Relaxed surfaces of Zn4GaIn15O4N16 (P1)

Miller indices refer to the conventional cell with roughly a = 17.4 Å, b = 6.0 Å, c = 5.6 Å, alpha = 90.0°, beta = 90.0°, gamma = 90.0°. A slab's termination, or an adsorbate's site, needn't be the most stable one. Unless it was free, the lattice is the bulk crystal's, which may come from another functional.

A (100) slab (1 Ga, 15 In, 16 N, 4 O and 4 Zn atoms), relaxed in r2SCAN+rVV10 with the first 16 atoms held:
40
Lattice="5.5798 0 0 -0.0013 5.9854 0 0 0 30.084" pbc="T T F"
N 0.606 1.948 12.621
In 2.741 1.996 12.563
In 5.563 3.983 12.641
N 3.399 4.056 12.686
O 3.46 0.809 14.235
Zn 0.068 1.019 14.295
Ga 2.795 4.963 14.283
O 0.863 5.074 14.264
N 0.609 2.066 15.845
N 3.518 4.069 15.785
In 2.735 2.078 15.934
Zn 5.536 3.951 16.001
In 0.005 1.005 17.598
N 3.432 1.036 17.642
N 0.628 4.947 17.584
In 2.768 4.985 17.602
N 3.39 1.064 7.123
N 0.599 4.892 7.142
In 5.433 0.843 7.34
In 2.64 5.119 7.358
In 2.768 1.985 8.945
N 0.625 1.953 8.989
N 3.414 4.015 9.019
In 5.561 3.984 8.975
N 3.41 1.034 10.791
In 5.561 1.001 10.821
N 0.61 4.936 10.823
In 2.761 4.978 10.835
N 0.624 1.954 19.436
In 2.775 1.989 19.448
N 3.418 4.035 19.415
In 5.576 4.008 19.393
In 5.539 0.968 21.243
N 0.621 4.944 21.249
In 2.746 5.009 21.235
N 3.413 1.032 21.273
Zn 2.605 2.21 22.58
Zn 5.4 3.766 22.555
O 0.73 2.115 22.823
O 3.524 3.861 22.805

A (110) slab (2 Ga, 30 In, 32 N, 8 O and 8 Zn atoms), relaxed in r2SCAN+rVV10 with the first 32 atoms held:
80
Lattice="5.5798 0 0 0.0184 18.3805 0 0 0 24.9873" pbc="T T F"
In 5.544 1.929 10.545
N 3.407 1.863 10.62
In 5.563 10.987 10.597
N 3.399 10.968 10.681
N 0.635 3.911 10.901
In 2.782 3.89 10.923
N 0.617 13.008 10.916
In 2.767 13.031 10.941
Zn 5.536 7.799 11.66
N 3.518 8.041 11.701
N 3.408 17.146 11.686
In 5.545 17.084 11.652
Zn 2.786 0.63 12.031
O 0.693 0.652 12.13
Ga 2.795 9.752 12.059
O 0.863 9.807 12.157
N 3.428 4.594 12.838
In 5.582 4.6 12.83
In 5.567 13.698 12.845
N 3.417 13.708 12.864
N 0.628 6.625 13.117
In 2.768 6.621 13.158
N 0.628 15.718 13.157
In 2.775 15.747 13.162
O 3.458 10.394 13.774
O 3.48 1.248 13.869
Zn 5.579 1.299 13.957
Zn 0.067 10.405 13.992
N 0.612 3.145 14.303
In 2.75 3.232 14.33
N 0.605 12.29 14.326
In 2.74 12.361 14.353
N 3.417 2.545 7.045
N 3.413 11.688 7.073
In 5.46 2.704 7.289
In 5.455 11.834 7.313
N 0.623 4.642 7.399
N 0.608 13.783 7.394
In 2.665 4.409 7.594
In 2.648 13.546 7.591
O 3.569 8.492 8.375
O 3.574 17.702 8.364
N 0.64 1.194 8.605
In 2.779 1.251 8.606
N 0.637 10.352 8.634
In 2.768 10.381 8.611
Zn 5.477 17.808 8.608
Zn 5.462 8.567 8.695
In 0.006 5.312 9.342
In 5.573 14.418 9.34
N 3.435 5.276 9.385
N 3.42 14.404 9.395
N 0.634 16.418 9.728
In 2.75 7.246 9.845
In 2.761 16.409 9.773
N 0.638 7.269 9.857
In 0.028 7.206 15.108
N 3.462 7.187 15.131
N 3.431 16.357 15.12
In 5.573 16.362 15.126
N 0.613 -0.001 15.357
N 0.658 9.214 15.423
In 2.755 18.356 15.488
In 2.758 9.122 15.563
N 3.443 3.823 16.314
In 5.577 3.947 16.252
In 5.562 13.083 16.268
N 3.404 13.014 16.365
In 2.661 5.775 16.482
In 2.62 14.997 16.496
N 0.619 5.9 16.678
N 0.573 15.051 16.693
Zn 5.424 10.06 16.943
In 5.379 0.787 17.143
N 3.571 9.988 17.306
N 3.358 0.598 17.414
Zn 2.687 2.385 17.388
Ga 2.674 11.555 17.355
O 0.779 2.523 17.616
O 0.872 11.659 17.56

A (010) slab (2 Ga, 30 In, 32 N, 8 O and 8 Zn atoms), relaxed in r2SCAN+rVV10 with the first 40 atoms held:
80
Lattice="5.5798 0 0 0.0197 17.381 0 0 0 24.4822" pbc="T T F"
O 3.46 8.654 10.058
In 5.544 1.7 10.234
In 5.546 15.671 10.23
N 3.407 1.613 10.284
N 3.432 5.247 10.284
In 5.585 5.291 10.253
Zn 0.068 8.593 10.268
N 3.418 12.084 10.277
In 5.568 12.081 10.256
N 3.409 15.719 10.283
In 2.782 3.431 11.23
N 0.635 3.458 11.216
N 0.606 10.268 11.197
In 2.741 10.325 11.246
N 0.63 13.889 11.208
In 2.777 13.915 11.222
Zn 2.806 17.368 11.216
N 0.609 7.044 11.315
In 2.735 6.954 11.327
O 0.713 17.357 11.316
Zn 5.536 6.887 13.2
In 5.563 10.247 13.233
O 3.499 17.355 13.155
N 3.428 3.473 13.27
In 5.582 3.482 13.264
N 3.518 7.102 13.317
N 3.399 10.202 13.306
N 3.419 13.865 13.265
In 5.57 13.894 13.25
Zn 0.019 17.374 13.255
N 0.612 1.626 14.183
In 2.75 1.7 14.237
N 0.628 5.303 14.195
In 2.768 5.286 14.233
Ga 2.795 8.604 14.213
N 0.617 12.055 14.192
In 2.767 12.068 14.223
N 0.616 15.712 14.18
In 2.754 15.661 14.236
O 0.863 8.623 14.324
N 3.423 3.483 7.2
N 3.395 13.875 7.192
In 5.464 3.495 7.419
N 3.573 7.103 7.393
N 3.386 10.231 7.377
In 5.435 13.904 7.395
O 3.582 17.365 7.351
In 5.415 10.25 7.509
Zn 5.455 0.004 7.598
Zn 5.406 6.905 7.673
In 2.827 5.292 8.129
In 2.801 12.097 8.147
N 0.659 1.662 8.172
In 2.792 1.748 8.187
N 0.699 5.278 8.186
Ga 2.841 8.604 8.151
N 0.654 12.077 8.154
In 2.789 15.635 8.188
N 0.656 15.692 8.165
O 0.877 8.602 8.299
O 3.467 8.653 16.057
N 3.445 1.637 16.299
In 5.575 1.718 16.272
In 0.021 5.226 16.298
N 3.461 5.216 16.327
Zn 0.035 8.63 16.347
N 3.445 12.108 16.307
In 5.586 12.113 16.332
In 5.578 15.633 16.272
N 3.448 15.693 16.296
Zn 2.675 17.364 16.876
In 2.558 10.359 17.039
In 2.639 3.412 17.098
In 2.566 6.938 17.086
In 2.637 13.922 17.084
O 0.788 17.356 17.134
N 0.542 10.282 17.202
N 0.602 3.446 17.3
N 0.551 7.027 17.267
N 0.601 13.895 17.292

A (1-10) slab (2 Ga, 30 In, 32 N, 8 O and 8 Zn atoms), relaxed in r2SCAN+rVV10 with the first 32 atoms held:
80
Lattice="5.5798 0 0 0.0209 18.3849 0 0 0 24.9561" pbc="T T F"
Zn 5.536 5.224 10.5
N 3.409 14.525 10.617
In 5.546 14.497 10.552
N 3.518 5.39 10.681
N 0.628 3.403 10.925
N 0.63 12.494 10.896
In 2.777 12.513 10.918
In 2.768 3.374 10.955
In 5.563 8.391 11.625
N 3.399 8.324 11.679
N 3.426 17.622 11.684
In 5.563 17.72 11.665
Ga 2.795 6.518 12.016
Zn 2.806 15.781 12.036
O 0.863 6.5 12.127
O 0.713 15.738 12.128
N 3.419 11.801 12.833
In 5.57 11.833 12.829
In 0.004 2.724 12.852
N 3.431 2.672 12.867
N 0.617 9.788 13.121
In 2.781 0.647 13.171
N 0.634 0.677 13.166
In 2.767 9.79 13.154
O 3.458 5.967 13.763
Zn 0.067 5.842 13.942
O 3.499 15.136 13.866
Zn 0.019 15.122 13.966
N 0.616 13.25 14.3
In 2.754 13.184 14.336
In 2.733 3.947 14.409
N 0.607 4.035 14.427
N 3.422 13.865 7.042
N 3.435 4.678 7.09
In 5.465 13.72 7.286
N 0.621 2.567 7.409
In 5.476 4.525 7.362
N 0.623 11.773 7.388
In 2.662 2.82 7.596
In 2.665 12.008 7.577
O 3.576 7.845 8.361
O 3.579 17.073 8.365
Zn 5.469 7.688 8.645
N 0.648 15.209 8.608
In 2.785 15.163 8.607
Zn 5.481 16.991 8.613
In 2.777 5.932 8.672
N 0.655 5.951 8.731
In 5.576 11.109 9.316
In 0.01 1.989 9.379
N 3.435 1.985 9.414
N 3.425 11.118 9.377
N 0.63 9.113 9.731
In 2.752 9.134 9.744
N 0.656 18.351 9.738
In 2.78 18.383 9.779
N 3.444 0.036 15.128
In 0.008 0.069 15.149
N 3.435 9.176 15.12
In 5.579 9.204 15.113
N 0.62 7.167 15.344
In 2.739 7.218 15.445
N 0.65 16.402 15.359
In 2.773 16.446 15.493
Zn 5.578 3.162 16.195
N 3.44 12.544 16.31
In 5.576 12.456 16.252
N 3.554 3.343 16.365
In 2.626 1.412 16.513
In 2.648 10.608 16.474
N 0.588 1.379 16.691
N 0.603 10.482 16.679
In 5.419 6.19 17.011
In 5.415 15.622 17.137
Ga 2.676 4.673 17.327
N 3.389 6.377 17.3
Zn 2.7 14.002 17.387
N 3.392 15.767 17.406
O 0.888 4.538 17.605
O 0.791 13.855 17.612
